Relaxed surfaces of InF3 (R-3c)

Miller indices refer to the conventional cell with roughly a = 5.4 Å, c = 14.4 Å. A slab's termination, or an adsorbate's site, needn't be the most stable one. Unless it was free, the lattice is the bulk crystal's, which may come from another functional.

A (01-18) slab (42 F and 14 In atoms), relaxed in r2SCAN+rVV10:
56
Lattice="5.1261 0 0 0 12.815 0 0 0 25.7216" pbc="T T F"
F 4.474 0.211 6.399
F 0.652 6.618 6.399
F 3.787 3.219 7.809
F 1.339 9.626 7.809
In 4.742 1.328 7.935
In 0.384 7.735 7.935
F 1.176 2.625 8.146
F 3.951 9.033 8.146
F 0.625 0.131 9.348
F 4.501 6.539 9.348
F 3.291 1.264 9.401
F 1.836 7.671 9.401
In 2.59 3.25 9.502
In 2.536 9.657 9.502
F 1.655 5.023 9.939
F 3.471 11.431 9.939
F 4.262 3.872 10.562
F 0.864 10.279 10.562
In 0.042 5.66 11.117
In 5.084 12.068 11.117
F 1.736 2.544 11.25
F 3.39 8.951 11.25
F 4.286 1.02 11.832
F 0.84 7.427 11.832
F 3.421 6.194 12.127
F 1.705 12.601 12.127
In 2.563 1.536 12.861
F 0.717 4.74 12.861
In 2.563 7.943 12.861
F 4.409 11.147 12.861
F 3.421 3.286 13.594
F 1.705 9.693 13.594
F 0.84 2.052 13.889
F 4.286 8.46 13.889
F 3.39 0.528 14.471
F 1.736 6.936 14.471
In 0.042 3.819 14.604
In 5.084 10.226 14.604
F 4.262 5.608 15.159
F 0.864 12.015 15.159
F 1.655 4.456 15.783
F 3.471 10.863 15.783
In 2.59 6.23 16.22
In 2.536 12.637 16.22
F 1.836 1.808 16.321
F 3.291 8.216 16.321
F 4.501 2.941 16.374
F 0.625 9.348 16.374
F 3.951 0.447 17.576
F 1.176 6.854 17.576
In 0.384 1.744 17.787
In 4.742 8.152 17.787
F 3.787 6.261 17.913
F 1.339 12.668 17.913
F 0.652 2.861 19.322
F 4.474 9.269 19.322

A (11-26) slab (42 F and 14 In atoms), relaxed in r2SCAN+rVV10:
56
Lattice="7.6886 0 0 -3.4176 8.1946 0 0 0 25.6669" pbc="T T F"
F 1.554 3.42 6.771
F -0.234 5.655 6.986
F 3.865 5.22 7.119
F -2.028 7.89 7.366
In 1.772 5.153 7.573
F 2.07 7.14 7.849
F 4.121 1.69 7.911
In -2.045 5.884 7.87
F 7.015 1.205 8.965
F -1.7 4.23 9.028
In 5.021 0.532 9.205
In 1.249 0.574 9.292
F 1.106 5.09 9.521
F 4.764 6.772 9.49
F -0.317 7.819 9.524
F 1.942 2.475 9.604
F 4.847 1.994 10.728
F 3.6 4.568 10.676
F 2.293 7.534 10.771
In 5.528 3.906 11.048
In 1.685 3.881 11.121
F 1.082 0.452 11.375
F -0.236 3.166 11.352
F -1.338 5.77 11.464
F 1.4 5.391 12.493
F 2.507 2.689 12.582
F 0.212 8.052 12.7
In -1.711 7.303 12.833
In 2.133 7.303 12.833
F 4.055 6.554 12.967
F 5.177 3.722 13.085
F 6.285 1.021 13.174
F 1.333 0.642 14.203
F 0.232 3.246 14.315
F -1.086 5.96 14.292
In 6 2.53 14.546
In 2.156 2.506 14.619
F 2.837 4.417 14.939
F 1.974 7.072 14.895
F 4.085 1.843 14.991
F 6.579 1.322 16.146
F 5.742 3.936 16.063
F 4.583 6.787 16.143
F -0.497 7.834 16.177
In -1.253 5.838 16.375
In 2.663 5.88 16.462
F 1.696 2.181 16.639
F 0.669 5.207 16.702
In 2.041 0.527 17.796
F 3.563 4.722 17.755
F 2.197 7.466 17.818
In 5.913 1.259 18.094
F -1.394 6.716 18.301
F 3.82 1.191 18.548
F 0.23 0.756 18.68
F 6.131 2.991 18.896
